Relaxed structures from a DFT study of Pt on Si's site at the Lomer edge dislocation in Si (Fd-3m)

They can include metastable forms and reference structures, such as a clean host or a free molecule. Learned potentials proposed many of the starting structures, and made any amorphous part.

The defect in the dipole's cell (PtSi559), relaxed in r2SCAN:
560
Lattice="19.118 -19.3038 -1.9265 19.1181 19.3038 1.9234 0 0 15.3992" pbc="T T T"
Si 19.195 -17.25 -0.001
Si 21.212 -15.867 -0.002
Si 17.386 -15.843 -0.001
Si 15.891 -11.676 0.002
Si 19.624 -11.741 -0.003
Si 23.466 -11.733 -0.003
Si 12.12 -11.556 -0.004
Si 25.447 -10.369 -0.003
Si 10.194 -10.289 0.002
Si 14.046 -10.294 -0.002
Si 17.781 -10.317 -0.001
Si 21.548 -10.347 -0.003
Si 8.273 -6.473 -0.004
Si 12.114 -6.473 -0.004
Si 15.823 -6.312 -0.007
Si 19.529 -6.194 -0.003
Si 23.397 -6.164 -0.004
Si 27.351 -6.032 -0.003
Si 31.273 -6.032 -0.003
Si 10.193 -5.238 -0.003
Si 6.491 -5.023 -0.003
Si 13.896 -5.023 -0.003
Si 17.576 -4.817 -0.005
Si 21.394 -4.805 -0.003
Si 25.289 -4.735 -0.005
Si 33.335 -4.736 -0.004
Si 29.312 -4.566 -0.004
Si 9.002 -1.243 -0.002
Si 11.385 -1.243 -0.001
Si 5.407 -0.764 -0.001
Si 14.979 -0.763 -0.003
Si 1.533 -0.707 -0.002
Si 18.854 -0.707 -0.003
Si 22.73 -0.662 -0.004
Si 35.894 -0.662 -0.005
Si 26.675 -0.519 -0.007
Si 31.949 -0.519 -0.007
Si 18.848 -18.594 1.924
Si 17.578 -14.485 1.924
Si 21.393 -14.496 1.923
Si 19.529 -13.107 1.923
Si 23.394 -13.135 1.922
Si 15.826 -12.991 1.925
Si 10.194 -9.007 1.925
Si 14.05 -9.004 1.92
Si 17.782 -8.981 1.923
Si 21.55 -8.955 1.921
Si 25.448 -8.933 1.922
Si 29.312 -8.926 1.922
Si 8.262 -7.743 1.924
Si 12.125 -7.743 1.924
Si 15.894 -7.619 1.921
Si 19.627 -7.56 1.922
Si 23.468 -7.568 1.92
Si 27.375 -7.482 1.921
Si 10.193 -3.992 1.922
Si 6.582 -3.721 1.922
Si 13.805 -3.721 1.922
Si 17.388 -3.46 1.921
Si 21.217 -3.433 1.921
Si 25.166 -3.335 1.917
Si 33.458 -3.336 1.918
Si 29.312 -3.105 1.922
Si 8.505 -2.477 1.923
Si 11.882 -2.477 1.923
Si 4.984 -2.098 1.923
Si 15.402 -2.097 1.922
Si 19.199 -2.052 1.922
Si 23.059 -2.017 1.921
Si 35.565 -2.017 1.92
Si 27.062 -1.883 1.918
Si 31.562 -1.884 1.918
Si 7.937 1.895 1.924
Si 12.449 1.895 1.924
Si 3.935 2.021 1.924
Si 16.452 2.022 1.923
Si 20.311 2.054 1.924
Si 24.107 2.098 1.927
Si 34.517 2.099 1.926
Si 27.617 2.469 1.941
Si 31.007 2.468 1.943
Si 10.193 3.111 1.924
Si 6.042 3.343 1.924
Si 14.345 3.342 1.924
Si 18.293 3.437 1.924
Si 22.12 3.46 1.925
Si 25.701 3.722 1.928
Si 32.922 3.723 1.928
Si 8.256 7.484 1.923
Si 12.131 7.483 1.924
Si 16.039 7.57 1.923
Si 19.883 7.563 1.923
Si 23.615 7.627 1.925
Si 27.387 7.746 1.919
Si 10.194 8.927 1.923
Si 14.058 8.934 1.923
Si 17.957 8.956 1.923
Si 21.725 8.987 1.924
Si 25.461 9.008 1.922
Si 23.683 12.992 1.917
Si 16.109 13.139 1.923
Si 19.975 13.11 1.923
Si 18.111 14.498 1.923
Si 21.929 14.486 1.921
Si 29.312 3.963 2.101
Si 19.197 -17.25 3.848
Si 21.214 -15.866 3.848
Si 17.389 -15.842 3.848
Si 15.894 -11.676 3.849
Si 19.627 -11.738 3.848
Si 23.468 -11.732 3.847
Si 12.137 -11.538 3.848
Si 25.448 -10.368 3.847
Si 10.194 -10.288 3.849
Si 14.058 -10.28 3.849
Si 17.784 -10.316 3.848
Si 21.551 -10.344 3.847
Si 8.272 -6.469 3.849
Si 12.115 -6.468 3.848
Si 15.825 -6.308 3.848
Si 19.531 -6.192 3.847
Si 23.396 -6.165 3.844
Si 27.35 -6.035 3.846
Si 31.274 -6.035 3.846
Si 10.193 -5.235 3.849
Si 6.489 -5.02 3.849
Si 13.898 -5.02 3.848
Si 17.578 -4.814 3.848
Si 21.395 -4.804 3.846
Si 25.289 -4.738 3.843
Si 33.335 -4.739 3.843
Si 29.312 -4.572 3.845
Si 9.002 -1.245 3.849
Si 11.384 -1.245 3.849
Si 5.41 -0.766 3.849
Si 14.976 -0.765 3.848
Si 1.539 -0.711 3.85
Si 18.848 -0.711 3.848
Si 22.721 -0.668 3.849
Si 35.903 -0.668 3.848
Si 7.545 0.545 3.849
Si 12.841 0.545 3.849
Si 3.602 0.668 3.849
Si 16.784 0.668 3.848
Si 20.657 0.71 3.848
Si 34.096 0.763 3.849
Si 10.193 4.572 3.849
Si 6.168 4.741 3.849
Si 14.219 4.741 3.849
Si 18.113 4.808 3.848
Si 21.929 4.818 3.849
Si 8.231 6.036 3.849
Si 12.156 6.036 3.849
Si 16.11 6.168 3.849
Si 19.976 6.197 3.849
Si 23.68 6.313 3.849
Si 17.956 10.348 3.848
Si 21.723 10.323 3.848
Si 25.456 10.299 3.844
Si 14.058 10.37 3.848
Si 16.037 11.734 3.847
Si 19.878 11.743 3.848
Si 23.612 11.685 3.845
Si 12.13 11.821 3.847
Si 22.116 15.844 3.846
Si 18.288 15.87 3.847
Si 20.306 17.252 3.846
Si 26.659 -0.557 3.854
Si 31.966 -0.557 3.853
Si 24.529 0.763 3.85
Si 28.118 1.224 3.854
Si 30.506 1.224 3.856
Si 25.607 5.026 3.85
Si 33.017 5.026 3.85
Si 29.312 5.274 3.93
Si 27.382 6.484 3.853
Si 31.242 6.485 3.852
Si 18.848 -18.593 5.773
Si 17.578 -14.485 5.772
Si 21.393 -14.496 5.773
Si 19.53 -13.106 5.773
Si 23.394 -13.135 5.772
Si 15.826 -12.991 5.772
Si 10.194 -9.007 5.772
Si 14.049 -9.004 5.778
Si 17.783 -8.98 5.773
Si 21.551 -8.953 5.773
Si 25.448 -8.933 5.773
Si 29.312 -8.926 5.772
Si 8.262 -7.743 5.774
Si 12.125 -7.742 5.773
Si 15.894 -7.618 5.776
Si 19.628 -7.558 5.773
Si 23.47 -7.566 5.772
Si 27.375 -7.482 5.773
Si 10.193 -3.992 5.775
Si 6.583 -3.722 5.775
Si 13.804 -3.721 5.775
Si 17.387 -3.461 5.775
Si 21.214 -3.437 5.773
Si 33.466 -3.35 5.773
Si 25.159 -3.349 5.772
Si 29.312 -3.118 5.773
Si 8.505 -2.477 5.774
Si 11.882 -2.477 5.775
Si 4.986 -2.099 5.775
Si 15.401 -2.098 5.774
Si 19.197 -2.054 5.774
Si 23.055 -2.023 5.773
Si 35.569 -2.023 5.772
Si 27.054 -1.91 5.773
Si 31.57 -1.91 5.773
Si 7.938 1.895 5.774
Si 12.449 1.895 5.774
Si 3.936 2.021 5.774
Si 16.451 2.022 5.773
Si 20.308 2.054 5.773
Si 24.104 2.098 5.773
Si 34.52 2.099 5.772
Si 27.619 2.47 5.77
Si 31.005 2.47 5.772
Si 10.193 3.111 5.774
Si 6.042 3.343 5.774
Si 14.344 3.343 5.774
Si 18.291 3.438 5.774
Si 22.117 3.461 5.773
Si 25.701 3.721 5.772
Si 32.923 3.721 5.772
Si 29.312 3.977 5.776
Si 8.257 7.484 5.774
Si 12.131 7.484 5.774
Si 16.037 7.571 5.774
Si 19.879 7.565 5.773
Si 23.611 7.627 5.772
Si 27.369 7.765 5.772
Si 10.194 8.928 5.774
Si 14.057 8.935 5.774
Si 17.954 8.958 5.774
Si 21.722 8.988 5.773
Si 25.448 9.024 5.773
Si 23.68 12.996 5.772
Si 16.11 13.138 5.771
Si 19.974 13.111 5.772
Si 18.11 14.499 5.772
Si 21.927 14.489 5.772
Si 29.312 5.273 7.622
Si 19.195 -17.249 7.697
Si 21.212 -15.866 7.698
Si 17.386 -15.842 7.697
Si 15.891 -11.676 7.695
Si 19.624 -11.74 7.698
Si 23.466 -11.733 7.698
Si 12.119 -11.557 7.701
Si 25.447 -10.368 7.698
Si 10.194 -10.289 7.695
Si 14.045 -10.295 7.7
Si 17.781 -10.316 7.697
Si 21.548 -10.345 7.698
Si 8.273 -6.473 7.702
Si 12.114 -6.472 7.701
Si 15.823 -6.312 7.704
Si 19.53 -6.193 7.699
Si 23.396 -6.165 7.7
Si 27.35 -6.035 7.699
Si 31.274 -6.035 7.699
Si 10.193 -5.238 7.7
Si 6.491 -5.023 7.701
Si 13.896 -5.023 7.7
Si 17.576 -4.817 7.701
Si 21.394 -4.805 7.7
Si 25.288 -4.738 7.702
Si 33.335 -4.739 7.702
Si 29.312 -4.572 7.7
Si 9.002 -1.243 7.699
Si 11.384 -1.244 7.699
Si 5.409 -0.765 7.7
Si 14.977 -0.764 7.699
Si 1.539 -0.71 7.7
Si 18.849 -0.709 7.699
Si 22.721 -0.668 7.697
Si 35.903 -0.668 7.696
Si 26.659 -0.557 7.692
Si 31.966 -0.556 7.692
Si 7.544 0.545 7.699
Si 12.842 0.545 7.699
Si 3.602 0.668 7.7
Si 16.784 0.669 7.698
Si 20.658 0.711 7.698
Si 24.53 0.763 7.696
Si 34.095 0.764 7.695
Si 28.118 1.225 7.686
Si 30.506 1.224 7.688
Si 10.193 4.573 7.699
Si 6.168 4.741 7.699
Si 14.219 4.741 7.699
Si 18.113 4.808 7.699
Si 21.928 4.818 7.698
Si 25.607 5.026 7.694
Si 33.017 5.026 7.694
Si 8.231 6.036 7.699
Si 12.156 6.036 7.699
Si 16.11 6.168 7.699
Si 19.976 6.197 7.698
Si 23.679 6.313 7.696
Si 27.382 6.484 7.691
Si 31.242 6.484 7.691
Si 17.955 10.349 7.699
Si 21.723 10.324 7.698
Si 25.456 10.3 7.701
Si 14.057 10.371 7.699
Si 16.036 11.737 7.699
Si 19.877 11.744 7.698
Si 23.612 11.686 7.7
Si 12.13 11.822 7.699
Si 22.118 15.842 7.7
Si 18.291 15.867 7.699
Si 20.309 17.249 7.699
Si 29.312 3.965 9.453
Si 18.839 -18.591 9.623
Si 17.569 -14.486 9.622
Si 21.388 -14.496 9.623
Si 19.524 -13.109 9.623
Si 23.391 -13.136 9.623
Si 15.822 -12.988 9.618
Si 10.194 -9.018 9.626
Si 14.041 -9.022 9.632
Si 17.78 -8.984 9.624
Si 21.549 -8.955 9.623
Si 25.448 -8.933 9.623
Si 29.312 -8.926 9.623
Si 8.264 -7.751 9.626
Si 12.123 -7.75 9.625
Si 15.885 -7.631 9.628
Si 19.624 -7.562 9.623
Si 23.467 -7.568 9.624
Si 27.375 -7.482 9.624
Si 10.193 -3.991 9.624
Si 6.582 -3.72 9.625
Si 13.805 -3.72 9.624
Si 17.389 -3.458 9.625
Si 21.218 -3.433 9.624
Si 25.166 -3.335 9.627
Si 33.458 -3.335 9.627
Si 29.312 -3.104 9.623
Si 8.505 -2.476 9.624
Si 11.882 -2.477 9.624
Si 4.984 -2.098 9.625
Si 15.402 -2.097 9.624
Si 19.199 -2.051 9.624
Si 23.059 -2.017 9.624
Si 35.564 -2.017 9.624
Si 27.062 -1.884 9.627
Si 31.562 -1.883 9.628
Si 7.937 1.896 9.624
Si 12.449 1.896 9.624
Si 3.935 2.022 9.624
Si 16.452 2.022 9.623
Si 20.311 2.055 9.622
Si 24.107 2.099 9.619
Si 34.517 2.099 9.618
Si 27.616 2.469 9.599
Si 31.007 2.468 9.601
Si 10.193 3.111 9.624
Si 6.041 3.344 9.624
Si 14.345 3.343 9.624
Si 18.293 3.438 9.624
Si 22.12 3.461 9.622
Si 25.701 3.722 9.616
Si 32.922 3.722 9.616
Si 8.256 7.484 9.624
Si 12.131 7.484 9.624
Si 16.039 7.57 9.624
Si 19.882 7.564 9.624
Si 23.614 7.628 9.619
Si 27.386 7.747 9.624
Si 10.194 8.927 9.624
Si 14.058 8.935 9.624
Si 17.957 8.957 9.624
Si 21.724 8.988 9.622
Si 25.46 9.009 9.623
Si 23.682 12.992 9.628
Si 16.11 13.138 9.627
Si 19.975 13.11 9.625
Si 18.111 14.499 9.625
Si 21.929 14.486 9.626
Si 29.311 5.13 11.354
Si 19.159 -17.243 11.548
Si 21.192 -15.866 11.547
Si 17.338 -15.836 11.547
Si 15.886 -11.683 11.548
Si 19.622 -11.741 11.548
Si 23.465 -11.733 11.547
Si 12.097 -11.606 11.548
Si 25.446 -10.369 11.547
Si 14.021 -10.326 11.548
Si 17.776 -10.32 11.548
Si 21.546 -10.347 11.547
Si 8.273 -6.473 11.549
Si 12.114 -6.473 11.548
Si 15.823 -6.312 11.548
Si 19.529 -6.194 11.548
Si 23.397 -6.164 11.548
Si 27.351 -6.032 11.548
Si 31.273 -6.032 11.548
Si 10.193 -5.238 11.549
Si 6.491 -5.023 11.549
Si 13.896 -5.023 11.548
Si 17.576 -4.817 11.548
Si 21.394 -4.805 11.548
Si 25.289 -4.735 11.549
Si 33.335 -4.736 11.549
Si 29.312 -4.566 11.548
Si 9.002 -1.242 11.548
Si 11.385 -1.242 11.549
Si 5.407 -0.764 11.55
Si 14.979 -0.763 11.548
Si 18.854 -0.706 11.549
Si 22.73 -0.662 11.55
Si 35.894 -0.661 11.549
Si 7.543 0.546 11.549
Si 12.843 0.546 11.549
Si 3.598 0.669 11.549
Si 16.788 0.669 11.548
Si 20.666 0.713 11.547
Si 24.541 0.769 11.545
Si 34.083 0.77 11.544
Si 28.13 1.282 11.549
Si 10.193 4.573 11.549
Si 6.166 4.741 11.549
Si 14.221 4.741 11.549
Si 18.117 4.808 11.549
Si 21.937 4.817 11.548
Si 25.611 5.035 11.534
Si 33.013 5.034 11.534
Si 8.23 6.036 11.549
Si 12.157 6.035 11.549
Si 16.113 6.167 11.549
Si 19.981 6.195 11.549
Si 23.682 6.316 11.543
Si 27.425 6.436 11.532
Si 31.197 6.435 11.532
Si 17.957 10.348 11.55
Si 21.726 10.32 11.548
Si 14.058 10.37 11.55
Si 19.88 11.742 11.549
Si 22.115 15.845 11.55
Si 20.305 17.253 11.549
Si 1.533 -0.706 11.551
Si 26.675 -0.52 11.552
Si 31.95 -0.519 11.552
Si 30.494 1.283 11.551
Si 25.464 10.281 11.556
Si 16.038 11.735 11.551
Si 23.62 11.673 11.552
Si 12.131 11.822 11.55
Si 18.288 15.871 11.55
Si 18.839 -18.591 13.473
Si 17.569 -14.486 13.473
Si 21.388 -14.497 13.472
Si 19.524 -13.109 13.471
Si 23.391 -13.136 13.471
Si 15.822 -12.989 13.478
Si 10.194 -9.019 13.47
Si 14.041 -9.022 13.465
Si 17.78 -8.984 13.472
Si 21.549 -8.955 13.472
Si 25.448 -8.933 13.472
Si 29.312 -8.925 13.472
Si 8.264 -7.751 13.472
Si 12.123 -7.751 13.471
Si 15.885 -7.631 13.469
Si 19.624 -7.562 13.472
Si 23.468 -7.568 13.472
Si 27.375 -7.481 13.472
Si 10.193 -3.992 13.473
Si 6.583 -3.721 13.473
Si 13.805 -3.721 13.472
Si 17.389 -3.459 13.471
Si 21.217 -3.434 13.472
Si 25.168 -3.333 13.472
Si 33.456 -3.333 13.472
Si 29.312 -3.101 13.472
Si 8.505 -2.476 13.473
Si 11.882 -2.477 13.473
Si 4.984 -2.099 13.474
Si 15.402 -2.098 13.472
Si 19.199 -2.053 13.472
Si 23.058 -2.018 13.472
Si 35.565 -2.018 13.471
Si 27.062 -1.879 13.472
Si 31.562 -1.879 13.472
Si 7.933 1.897 13.473
Si 12.453 1.896 13.473
Si 3.921 2.024 13.474
Si 16.466 2.024 13.473
Si 20.347 2.06 13.473
Si 24.183 2.11 13.472
Si 34.442 2.11 13.471
Si 27.765 2.593 13.468
Si 30.858 2.594 13.471
Si 10.193 3.112 13.473
Si 6.034 3.344 13.473
Si 14.352 3.343 13.473
Si 18.314 3.438 13.473
Si 22.168 3.466 13.473
Si 25.776 3.764 13.471
Si 32.848 3.764 13.471
Pt 29.311 4.284 13.479
Si 8.256 7.484 13.474
Si 12.131 7.484 13.474
Si 16.04 7.57 13.474
Si 19.884 7.563 13.473
Si 23.618 7.621 13.472
Si 27.408 7.697 13.471
Si 10.194 8.927 13.474
Si 14.058 8.935 13.474
Si 17.958 8.956 13.474
Si 21.729 8.984 13.473
Si 25.484 8.978 13.473
Si 29.312 8.998 13.471
Si 23.682 12.992 13.472
Si 16.109 13.139 13.475
Si 19.975 13.11 13.473
Si 18.111 14.499 13.474
Si 21.928 14.486 13.473
Si 7.543 0.545 15.398
Si 12.843 0.546 15.398
Si 3.598 0.669 15.399
Si 16.788 0.669 15.397
Si 20.666 0.712 15.398
Si 24.541 0.769 15.4
Si 34.083 0.77 15.399
Si 28.13 1.284 15.389
Si 30.494 1.284 15.392
Si 10.193 4.573 15.398
Si 6.166 4.741 15.398
Si 14.221 4.74 15.398
Si 18.118 4.807 15.397
Si 21.937 4.817 15.398
Si 25.612 5.034 15.409
Si 33.013 5.034 15.409
Si 8.23 6.035 15.398
Si 12.157 6.035 15.398
Si 16.113 6.167 15.398
Si 19.982 6.194 15.397
Si 23.683 6.315 15.401
Si 27.427 6.434 15.41
Si 31.199 6.436 15.411
Si 17.957 10.348 15.398
Si 21.726 10.32 15.397
Si 25.464 10.281 15.389
Si 14.058 10.371 15.398
Si 16.038 11.735 15.398
Si 19.88 11.742 15.397
Si 23.62 11.673 15.393
Si 12.13 11.823 15.398
Si 22.115 15.844 15.397
Si 18.288 15.87 15.398
Si 20.305 17.251 15.397
Si 29.314 5.132 15.603
